Relaxed point defects in CNHf2 (R-3m)

Each is one defect in a periodic cell, named by the atoms that it adds and removes. Nearby atoms may have rearranged, and its site needn't be the most stable one. Unless it was free, the lattice is the bulk crystal's, which may come from another functional.

Cu in place of one Hf atom (C15CuHf29N15), relaxed in r2SCAN:
60
Lattice="-4.8632 -8.4234 0 4.8632 -6.5515 -5.2973 8.1054 0.9359 5.2973" pbc="T T T"
Hf 1.595 -14.052 -3.962
Hf 3.222 -11.222 -3.999
Hf 4.855 -8.386 -3.957
Hf 3.276 -5.634 -3.96
N 3.233 -13.107 -2.658
N 1.622 -10.295 -2.659
N 4.863 -10.286 -2.658
N 3.165 -7.534 -2.728
N 6.564 -7.532 -2.734
N 1.629 -4.683 -2.655
N 4.862 -4.588 -2.728
Hf 1.606 -12.206 -1.327
Hf 4.857 -12.165 -1.298
Hf -3.241 -9.363 -1.305
Hf 0.014 -9.366 -1.325
Hf 3.26 -9.321 -1.321
Hf 6.453 -9.309 -1.324
Hf -1.624 -6.551 -1.307
Hf 1.674 -6.56 -1.317
Hf 8.052 -6.55 -1.33
Hf 3.282 -3.792 -1.324
Hf 0.003 -3.743 -1.297
Cu 4.858 -6.553 -0.695
C 3.239 -11.23 -0.013
C 6.482 -11.227 -0.014
C 4.859 -8.478 0.031
C -1.617 -8.425 -0.013
C 1.629 -8.421 -0.008
C 8.085 -8.412 -0.03
C 0.003 -5.618 -0.007
C 3.194 -5.59 0.036
C 6.53 -5.585 0.028
C 9.722 -5.615 -0.016
C 1.627 -2.812 -0.013
C 4.876 -2.821 -0.019
Hf 4.877 -10.304 1.303
Hf 8.099 -10.282 1.272
Hf -0.004 -7.489 1.294
Hf 3.241 -7.49 1.296
Hf 6.482 -7.486 1.289
Hf 9.71 -7.488 1.272
Hf 1.615 -4.669 1.305
Hf 4.871 -4.684 1.287
Hf 8.121 -4.686 1.302
Hf 3.255 -1.881 1.274
Hf 6.501 -1.879 1.283
N 3.239 -9.36 2.647
N 6.483 -9.359 2.64
N 1.618 -6.555 2.643
N 4.868 -6.552 2.647
N 8.104 -6.552 2.644
N 3.245 -3.742 2.638
N 6.485 -3.744 2.647
N 4.865 -0.936 2.635
Hf 3.234 -5.612 3.994
Hf 4.854 -2.799 3.976
Hf 6.478 0.002 3.997
C 3.24 -7.488 5.294
C 4.865 -4.68 5.283
C 6.485 -1.871 5.283

Cu in place of one C atom (C14CuHf30N15), relaxed in r2SCAN:
60
Lattice="-4.8632 -8.4234 0 4.8632 -6.5515 -5.2973 8.1054 0.9359 5.2973" pbc="T T T"
Hf 3.235 -11.226 -4.005
Hf 1.717 -13.983 -3.908
Hf 4.864 -8.533 -3.904
Hf 3.149 -5.563 -3.898
N -1.599 -10.303 -2.661
N 3.254 -13.094 -2.631
N 1.621 -10.292 -2.645
N 4.859 -10.312 -2.633
N 0 -7.487 -2.649
N 3.217 -7.501 -2.62
N 6.503 -7.498 -2.619
N 4.867 -4.657 -2.617
Hf -3.149 -9.412 -1.399
Hf 1.611 -12.163 -1.293
Hf 4.871 -12.169 -1.299
Hf 0.007 -9.352 -1.301
Hf 3.234 -9.351 -1.296
Hf 6.487 -9.35 -1.291
Hf -1.631 -6.554 -1.295
Hf 1.619 -6.56 -1.295
Hf 4.864 -6.553 -1.311
Hf 8.096 -6.56 -1.285
Hf -0.001 -3.739 -1.3
Hf 3.248 -3.749 -1.29
C 3.239 -11.236 -0.004
C 6.476 -11.219 0
C -1.603 -8.425 -0.006
C 1.625 -8.427 0.003
C 4.859 -8.416 0.001
C 8.11 -8.424 0.011
C -3.238 -5.608 0
C -0.005 -5.615 -0.011
C 3.247 -5.623 -0.001
C 6.481 -5.612 -0.003
C 9.709 -5.614 0.006
C -1.626 -2.816 0
C 1.63 -2.82 0
C 4.866 -2.803 0.004
Cu 0 0 0
Hf 4.858 -10.29 1.29
Hf 8.106 -10.3 1.3
Hf 0.01 -7.479 1.285
Hf 3.242 -7.486 1.311
Hf 6.486 -7.479 1.295
Hf 9.736 -7.485 1.295
Hf 1.618 -4.689 1.291
Hf 4.872 -4.688 1.296
Hf 8.099 -4.687 1.301
Hf 3.235 -1.87 1.299
Hf 6.494 -1.876 1.293
N 3.238 -9.382 2.617
N 1.602 -6.541 2.619
N 4.888 -6.538 2.62
N 3.246 -3.727 2.633
N 6.485 -3.747 2.645
N 4.851 -0.945 2.631
N 9.704 -3.736 2.661
Hf 3.241 -5.506 3.904
Hf 6.389 -0.056 3.908
Hf 4.87 -2.813 4.005

Cu in place of one N atom (C15CuHf30N14), relaxed in r2SCAN:
60
Lattice="-4.8632 -8.4234 0 4.8632 -6.5515 -5.2973 8.1054 0.9359 5.2973" pbc="T T T"
C 1.626 -12.154 -5.276
C 3.244 -9.358 -5.295
C 4.847 -6.56 -5.275
Hf 1.622 -14.041 -4.01
Hf 3.239 -11.228 -3.987
Hf 4.858 -8.418 -3.986
N 3.238 -13.098 -2.652
N -1.601 -10.329 -2.65
N 0.044 -7.488 -2.656
N 1.629 -10.291 -2.648
N 4.855 -10.299 -2.649
N 3.246 -7.493 -2.646
N 6.48 -7.48 -2.647
N 4.867 -4.687 -2.65
Hf 1.626 -12.172 -1.311
Hf 4.852 -12.172 -1.301
Hf -0.015 -9.353 -1.308
Hf 3.245 -9.362 -1.31
Hf 6.478 -9.352 -1.315
Hf 1.633 -6.548 -1.318
Hf 4.863 -6.549 -1.287
Hf 8.108 -6.544 -1.313
Hf 3.243 -3.753 -1.313
Hf -0.004 -3.74 -1.312
Hf -3.244 -9.469 -1.247
Hf -1.528 -6.497 -1.246
C 3.241 -11.233 -0.002
C 6.46 -11.221 0.019
C -1.612 -8.428 0.02
C 1.601 -8.435 -0.022
C 4.858 -8.437 -0.022
C 8.13 -8.433 -0.019
C 0.02 -5.604 0.022
C 3.233 -5.611 -0.02
C 6.501 -5.607 -0.022
C 9.726 -5.616 0
C 1.62 -2.83 0.023
C 4.865 -2.786 -0.023
Hf 3.149 -7.542 1.246
Hf 6.58 -7.538 1.243
Hf 4.865 -4.57 1.247
Hf 4.859 -10.284 1.305
Hf 8.112 -10.303 1.315
Hf -0.012 -7.491 1.318
Hf 9.738 -7.483 1.301
Hf 1.636 -4.686 1.308
Hf 8.094 -4.686 1.303
Hf 11.345 -4.687 1.313
Hf 3.241 -1.863 1.313
Hf 6.488 -1.876 1.312
Cu 4.863 -6.552 2.649
N 6.504 -3.713 2.646
N 9.724 -3.746 2.64
N 3.223 -9.39 2.651
N 1.577 -6.551 2.656
N 3.222 -3.71 2.65
N 4.866 -0.934 2.658
Hf 4.867 -2.819 3.992
Hf 6.496 0.006 3.995
Hf 3.147 -5.565 4.055
